Relaxed structures from a DFT study of these cases:
- P in place of one Ti atom 1.0 Å below the Si-terminated C54-TiSi2(111) surface; axes a < b < c
- P in place of one Ti atom 1.8 Å below the Si-terminated C54-TiSi2(111) surface; axes a < b < c
- P in place of one Ti atom 4.7 Å below the Si-terminated C54-TiSi2(111) surface; axes a < b < c

They can include metastable forms, forms that only their symmetry keeps from distorting, and reference structures, such as a clean host or a free molecule. Many lattices were held, and may come from another functional. Learned potentials proposed many of the starting structures, and made any amorphous part.

A slab (1 P, 36 Si and 17 Ti atoms), relaxed in rev-vdW-DF2 with the first 15 atoms held:
54
Lattice="7.6399 0 0 -3.5942 8.9087 0 0 0 24.4" pbc="T T F"
Si 1.923 2.756 5.5
Si -1.822 5.725 5.5
Si 2.073 8.695 5.5
Si 4.988 2.775 6.434
Si 1.243 5.744 6.434
Si -2.502 8.714 6.434
Ti 3.425 0.784 6.756
Ti -0.319 3.754 6.756
Ti 3.576 6.724 6.756
Ti 6.49 0.804 7.689
Ti 2.746 3.773 7.689
Ti -0.999 6.743 7.689
Si 1.183 1.783 8.011
Si 5.079 4.752 8.011
Si 1.334 7.722 8.011
Si 4.26 1.816 8.929
Si 0.518 4.795 8.923
Si 4.405 7.779 8.933
Si -1.105 2.86 9.198
Si 2.789 5.834 9.204
Si -0.953 8.801 9.22
Si 1.946 2.839 10.144
Si -1.807 5.841 10.148
Si 2.104 8.795 10.144
Ti 4.277 3.84 10.47
Ti 0.528 6.804 10.495
Ti 0.399 0.858 10.552
Ti 3.436 0.886 11.438
Ti -0.298 3.866 11.396
Ti 3.578 6.87 11.418
Si 5.786 1.825 11.707
Si 2.044 4.813 11.697
Si -1.725 7.812 11.779
Si 5.122 4.888 12.648
Si 1.366 7.859 12.696
Si 1.263 1.908 12.769
Si 3.534 2.984 12.883
Si -0.238 5.889 12.968
Si 3.654 8.877 13.085
Si -1.109 3.063 13.658
Si 2.797 5.996 13.698
Si -0.895 8.75 13.954
Ti 4.979 1.021 14.263
Ti 1.272 4.015 14.276
Ti -2.47 6.77 14.367
Ti 4.362 3.9 15.096
Ti 0.62 6.877 15.129
Si 2.618 1.994 15.174
Si -0.924 4.893 15.534
Si 2.903 8.152 15.463
Si 6.65 2.424 15.897
Si 2.776 5.666 16.021
Si -2.477 8.483 16.222
P 1.056 1.704 16.879

A slab (1 P, 36 Si and 17 Ti atoms), relaxed in rev-vdW-DF2 with the first 15 atoms held:
54
Lattice="7.6399 0 0 -3.5942 8.9087 0 0 0 24.4" pbc="T T F"
Si 1.923 2.756 5.5
Si -1.822 5.725 5.5
Si 2.073 8.695 5.5
Si 4.988 2.775 6.434
Si 1.243 5.744 6.434
Si -2.502 8.714 6.434
Ti 3.425 0.784 6.756
Ti -0.319 3.754 6.756
Ti 3.576 6.724 6.756
Ti 6.49 0.804 7.689
Ti 2.746 3.773 7.689
Ti -0.999 6.743 7.689
Si 1.183 1.783 8.011
Si 5.079 4.752 8.011
Si 1.334 7.722 8.011
Si 4.264 1.827 8.926
Si 0.517 4.794 8.924
Si 4.405 7.784 8.928
Si -1.098 2.855 9.212
Si 2.79 5.836 9.205
Si -0.947 8.806 9.212
Si 1.946 2.839 10.137
Si -1.796 5.822 10.133
Si 2.098 8.803 10.147
Ti 0.394 0.862 10.541
Ti 4.277 3.844 10.483
Ti 0.533 6.803 10.5
Ti 3.437 0.9 11.435
Ti -0.308 3.868 11.414
Ti 3.586 6.859 11.417
Si 5.792 1.827 11.733
Si 2.031 4.815 11.683
Si -1.719 7.781 11.688
Si 1.254 1.943 12.727
Si 5.118 4.925 12.664
Si 1.403 7.865 12.691
Si 3.53 2.988 12.933
Si -0.225 5.91 12.993
Si 3.738 8.879 13.126
Si -1.135 3.071 13.715
Si 2.805 5.949 13.665
Si -0.901 8.795 13.743
Ti 4.956 0.996 14.286
Ti 1.259 3.998 14.331
Ti -2.481 6.842 14.366
Ti 4.417 3.949 15.129
Ti 0.622 6.985 15.141
Si 2.675 2.08 15.231
Si 3.041 8.248 15.423
Si -0.896 4.944 15.538
Si -0.584 2.448 15.894
Si 2.884 5.859 16.002
Si -1.078 8.753 16.148
P 0.342 0.479 16.847

A slab (1 P, 36 Si and 17 Ti atoms), relaxed in rev-vdW-DF2 with the first 15 atoms held:
54
Lattice="7.6399 0 0 -3.5942 8.9087 0 0 0 24.4" pbc="T T F"
Si 1.923 2.756 5.5
Si -1.822 5.725 5.5
Si 2.073 8.695 5.5
Si 4.988 2.775 6.434
Si 1.243 5.744 6.434
Si -2.502 8.714 6.434
Ti 3.425 0.784 6.756
Ti -0.319 3.754 6.756
Ti 3.576 6.724 6.756
Ti 6.49 0.804 7.689
Ti 2.746 3.773 7.689
Ti -0.999 6.743 7.689
Si 1.183 1.783 8.011
Si 5.079 4.752 8.011
Si 1.334 7.722 8.011
Si 4.263 1.831 8.922
Si 0.518 4.795 8.923
Si 4.407 7.777 8.928
Si -1.099 2.856 9.208
Si 2.791 5.834 9.208
Si -0.945 8.806 9.212
Si 1.946 2.84 10.141
Si -1.794 5.822 10.133
Si 2.101 8.796 10.15
Ti 0.394 0.855 10.534
Ti 4.278 3.845 10.487
Ti 0.539 6.804 10.498
Ti 3.439 0.904 11.436
Ti -0.314 3.869 11.413
Ti 3.581 6.864 11.426
Si 5.797 1.825 11.718
Si 2.032 4.814 11.689
Si -1.721 7.779 11.692
Si 1.251 1.935 12.711
Si 5.121 4.918 12.677
Si 1.405 7.856 12.711
Si 3.516 2.973 12.951
Si -0.226 5.912 12.976
Si 3.702 8.901 13.117
Si -1.174 3.078 13.694
Si 2.815 5.922 13.693
Si -0.891 8.817 13.723
Ti 4.98 0.999 14.349
Ti 1.239 3.965 14.306
Ti -2.462 6.871 14.368
Ti 4.389 3.957 15.122
Ti 0.667 6.935 15.122
Si 2.609 2.056 15.344
Si 3.2 8.23 15.457
Si -0.951 5.027 15.589
Si -0.424 2.705 15.893
Si 2.887 5.874 16.044
Si -0.925 8.737 16.066
P 6.07 1.004 16.759

A slab (1 P, 36 Si and 17 Ti atoms), relaxed in rev-vdW-DF2 with the first 15 atoms held:
54
Lattice="7.6399 0 0 -3.5942 8.9087 0 0 0 24.4" pbc="T T F"
Si 1.923 2.756 5.5
Si -1.822 5.725 5.5
Si 2.073 8.695 5.5
Si 4.988 2.775 6.434
Si 1.243 5.744 6.434
Si -2.502 8.714 6.434
Ti 3.425 0.784 6.756
Ti -0.319 3.754 6.756
Ti 3.576 6.724 6.756
Ti 6.49 0.804 7.689
Ti 2.746 3.773 7.689
Ti -0.999 6.743 7.689
Si 1.183 1.783 8.011
Si 5.079 4.752 8.011
Si 1.334 7.722 8.011
Si 4.255 1.826 8.927
Si 0.505 4.789 8.939
Si 4.41 7.76 8.936
Si -1.105 2.852 9.225
Si 2.784 5.831 9.213
Si -0.948 8.792 9.203
Si 1.938 2.861 10.14
Si -1.795 5.831 10.148
Si 2.094 8.802 10.152
Ti 0.398 0.856 10.523
Ti 4.277 3.844 10.492
Ti 0.546 6.803 10.518
Ti 3.435 0.903 11.382
Ti -0.317 3.837 11.439
Ti 3.577 6.862 11.414
Si 5.774 1.849 11.729
Si 2.052 4.81 11.755
Si -1.707 7.787 11.757
Si 1.255 1.871 12.719
Si 5.121 4.87 12.693
Si 1.373 7.902 12.753
Si 3.502 2.97 12.938
Si -0.203 5.9 12.953
Si 3.695 8.881 12.997
Si 2.798 5.985 13.824
Si -0.694 8.877 13.755
Si -1.082 2.822 13.915
Ti 1.266 3.914 14.242
Ti -2.409 6.918 14.232
Ti 4.288 4.009 15.172
Ti 0.653 6.946 15.196
Ti 0.289 0.904 15.253
Si 2.717 1.975 15.341
Si -0.961 4.919 15.265
Si 3.274 7.426 15.735
Si 5.833 2.221 16.112
Si -1.18 8.533 16.056
Si 2.343 5.267 16.219
P 5.475 0.021 16.534

A slab (1 P, 36 Si and 17 Ti atoms), relaxed in rev-vdW-DF2 with the first 15 atoms held:
54
Lattice="7.6399 0 0 -3.5942 8.9087 0 0 0 24.4" pbc="T T F"
Si 1.923 2.756 5.5
Si -1.822 5.725 5.5
Si 2.073 8.695 5.5
Si 4.988 2.775 6.434
Si 1.243 5.744 6.434
Si -2.502 8.714 6.434
Ti 3.425 0.784 6.756
Ti -0.319 3.754 6.756
Ti 3.576 6.724 6.756
Ti 6.49 0.804 7.689
Ti 2.746 3.773 7.689
Ti -0.999 6.743 7.689
Si 1.183 1.783 8.011
Si 5.079 4.752 8.011
Si 1.334 7.722 8.011
Si 4.254 1.833 8.925
Si 0.507 4.793 8.936
Si 4.414 7.759 8.934
Si -1.101 2.857 9.218
Si 2.785 5.829 9.219
Si -0.951 8.795 9.203
Si 1.935 2.874 10.146
Si -1.799 5.833 10.148
Si 2.104 8.786 10.144
Ti 0.404 0.861 10.508
Ti 4.276 3.836 10.515
Ti 0.545 6.805 10.512
Ti 3.428 0.918 11.383
Ti -0.325 3.857 11.444
Ti 3.582 6.855 11.42
Si 5.783 1.821 11.677
Si -1.703 7.792 11.748
Si 2.038 4.827 11.773
Si 1.227 1.908 12.698
Si 5.139 4.875 12.706
Si 1.379 7.924 12.727
Si 3.504 2.96 13.001
Si -0.192 5.93 12.972
Si 3.729 8.881 12.971
Si 2.887 0.011 13.753
Si 6.465 2.852 13.777
Si 2.837 5.946 13.852
Ti -2.37 6.922 14.205
Ti 1.214 3.898 14.29
Ti 0.344 0.904 15.226
Ti 4.355 4.048 15.197
Ti 0.749 7.099 15.188
Si 2.791 2.021 15.407
Si -0.887 5.148 15.384
P 5.697 0.188 15.778
Si 3.397 7.311 15.805
Si -1.082 2.887 16.129
Si -1.155 8.578 16.073
Si 2.272 5.255 16.27

A slab (1 P, 36 Si and 17 Ti atoms), relaxed in rev-vdW-DF2 with the first 15 atoms held:
54
Lattice="7.6399 0 0 -3.5942 8.9087 0 0 0 24.4" pbc="T T F"
Si 1.923 2.756 5.5
Si -1.822 5.725 5.5
Si 2.073 8.695 5.5
Si 4.988 2.775 6.434
Si 1.243 5.744 6.434
Si -2.502 8.714 6.434
Ti 3.425 0.784 6.756
Ti -0.319 3.754 6.756
Ti 3.576 6.724 6.756
Ti 6.49 0.804 7.689
Ti 2.746 3.773 7.689
Ti -0.999 6.743 7.689
Si 1.183 1.783 8.011
Si 5.079 4.752 8.011
Si 1.334 7.722 8.011
Si 4.253 1.832 8.928
Si 0.509 4.795 8.931
Si 4.414 7.764 8.929
Si -1.104 2.854 9.226
Si 2.787 5.828 9.203
Si -0.948 8.791 9.216
Si 1.95 2.855 10.137
Si -1.798 5.832 10.146
Si 2.094 8.801 10.137
Ti 0.397 0.861 10.516
Ti 4.285 3.84 10.506
Ti 0.547 6.805 10.515
Ti 3.44 0.899 11.415
Ti -0.318 3.861 11.434
Ti 3.562 6.863 11.401
Si 5.789 1.844 11.729
Si 2.039 4.8 11.714
Si -1.716 7.774 11.761
Si 1.272 1.923 12.718
Si 5.157 4.864 12.706
Si 1.361 7.966 12.782
Si 3.545 2.933 13.008
Si -0.228 5.921 12.953
Si 3.727 8.883 12.967
Si 2.828 5.932 13.693
Si -0.803 8.884 13.764
Si -1.072 2.885 13.88
Ti 1.318 3.963 14.296
Ti -2.488 6.88 14.356
Ti 0.494 1.031 15.143
Ti 0.591 6.901 15.134
Ti 4.369 4.029 15.199
Si 2.734 8.231 15.301
Si -0.916 4.9 15.437
Si 2.711 2.098 15.605
Si 2.846 5.883 16.037
Si -1.109 8.573 16.089
Si 6.335 2.517 16.256
P 4.258 2.533 17.17

A slab (1 P, 36 Si and 17 Ti atoms), relaxed in rev-vdW-DF2 with the first 15 atoms held:
54
Lattice="7.6399 0 0 -3.5942 8.9087 0 0 0 24.4" pbc="T T F"
Si 1.923 2.756 5.5
Si -1.822 5.725 5.5
Si 2.073 8.695 5.5
Si 4.988 2.775 6.434
Si 1.243 5.744 6.434
Si -2.502 8.714 6.434
Ti 3.425 0.784 6.756
Ti -0.319 3.754 6.756
Ti 3.576 6.724 6.756
Ti 6.49 0.804 7.689
Ti 2.746 3.773 7.689
Ti -0.999 6.743 7.689
Si 1.183 1.783 8.011
Si 5.079 4.752 8.011
Si 1.334 7.722 8.011
Si 4.337 1.912 8.851
Si 0.512 4.816 8.941
Si 4.401 7.739 8.953
Si -1.026 8.826 8.996
Si -1.057 2.86 9.24
Si 2.795 5.822 9.226
Si 1.891 2.994 10.118
Si -1.799 5.842 10.136
Si 2.214 8.774 10.125
Ti 0.446 0.882 10.527
Ti 4.307 3.859 10.519
Ti 0.543 6.852 10.538
P 3.077 0.409 11.109
Ti -0.296 3.893 11.435
Ti 3.589 6.831 11.437
Si 5.654 1.84 11.758
Si 2.066 4.799 11.788
Si -1.732 7.589 11.902
Si 1.224 1.995 12.745
Si 5.165 4.86 12.756
Si 1.505 7.81 12.808
Si 3.599 2.846 12.991
Si -0.18 5.891 13.041
Si 3.698 8.903 12.984
Si -0.99 2.948 13.734
Si 2.91 5.921 13.793
Si 2.781 0.058 13.877
Ti 1.333 3.955 14.438
Ti -2.39 6.934 14.379
Ti 5.114 0.989 14.459
Ti 0.547 1.013 15.136
Ti 4.427 4.004 15.168
Ti 0.685 6.985 15.189
Si 2.861 2.083 15.536
Si -0.902 5.106 15.549
Si 3.023 8.022 15.521
Si -1.028 2.772 16.089
Si 2.801 5.699 16.153
Si -0.95 8.662 16.242

A slab (1 P, 36 Si and 17 Ti atoms), relaxed in rev-vdW-DF2 with the first 15 atoms held:
54
Lattice="7.6399 0 0 -3.5942 8.9087 0 0 0 24.4" pbc="T T F"
Si 1.923 2.756 5.5
Si -1.822 5.725 5.5
Si 2.073 8.695 5.5
Si 4.988 2.775 6.434
Si 1.243 5.744 6.434
Si -2.502 8.714 6.434
Ti 3.425 0.784 6.756
Ti -0.319 3.754 6.756
Ti 3.576 6.724 6.756
Ti 6.49 0.804 7.689
Ti 2.746 3.773 7.689
Ti -0.999 6.743 7.689
Si 1.183 1.783 8.011
Si 5.079 4.752 8.011
Si 1.334 7.722 8.011
Si 4.321 1.894 8.818
Si 0.463 4.879 8.876
Si 4.448 7.78 8.95
Si -1.074 2.856 9.245
Si 2.808 5.851 9.22
Si -0.855 8.749 9.311
Si 1.785 3.116 10.023
Si -1.827 5.83 10.149
Si 2.159 8.77 10.162
Ti 0.442 0.922 10.518
Ti 4.249 3.785 10.533
Ti 0.573 6.781 10.525
P 2.976 1.458 11.122
Ti -0.295 3.922 11.43
Ti 3.65 6.843 11.431
Si -1.613 7.79 11.73
Si 5.747 1.823 11.811
Si 2.077 4.834 11.795
Si 5.186 4.912 12.717
Si 1.459 7.874 12.726
Si 1.128 2.008 12.758
Si 3.614 2.906 13.037
Si -0.171 5.936 13.028
Si 3.741 8.857 12.991
Si 2.849 0 13.798
Si -1.013 3.045 13.769
Si 2.907 5.965 13.788
Ti 5.148 1.007 14.435
Ti 1.362 3.964 14.417
Ti -2.383 6.944 14.358
Ti 0.574 1.016 15.12
Ti 4.46 4.024 15.18
Ti 0.714 6.991 15.179
Si 2.892 2.06 15.47
Si -0.868 5.105 15.538
Si 3.036 8.032 15.522
Si -1 2.763 16.116
Si 2.825 5.702 16.143
Si -0.951 8.639 16.184
